Relaxed structures: PbI2 on SnSe2

In the stack, the two sheets are strained by up to about 3% to share a cell.

The stack (I6Pb3Se8Sn4), relaxed in r2SCAN+rVV10:
21
Lattice="7.7738 0 0 -3.8869 6.7323 0 0 0 24.5181" pbc="T T F"
Se 0.007 2.247 7.021
Se 3.884 2.245 7.021
Se -1.944 5.603 7.021
Se 1.94 5.614 7.022
Sn -1.943 3.368 8.579
Sn 1.943 3.367 8.582
Sn -3.886 6.731 8.575
Sn -0.001 6.73 8.578
Se 1.948 1.106 10.133
Se 5.837 1.139 10.125
Se 0.003 4.489 10.146
Se 3.873 4.488 10.139
I 5.487 0.152 13.722
I 1.601 2.429 13.709
I -2.271 4.66 13.703
Pb 0.311 0.169 15.635
Pb 4.196 2.415 15.638
Pb 0.31 4.658 15.632
I 2.899 0.174 17.559
I -0.989 2.41 17.56
I 2.905 4.658 17.559
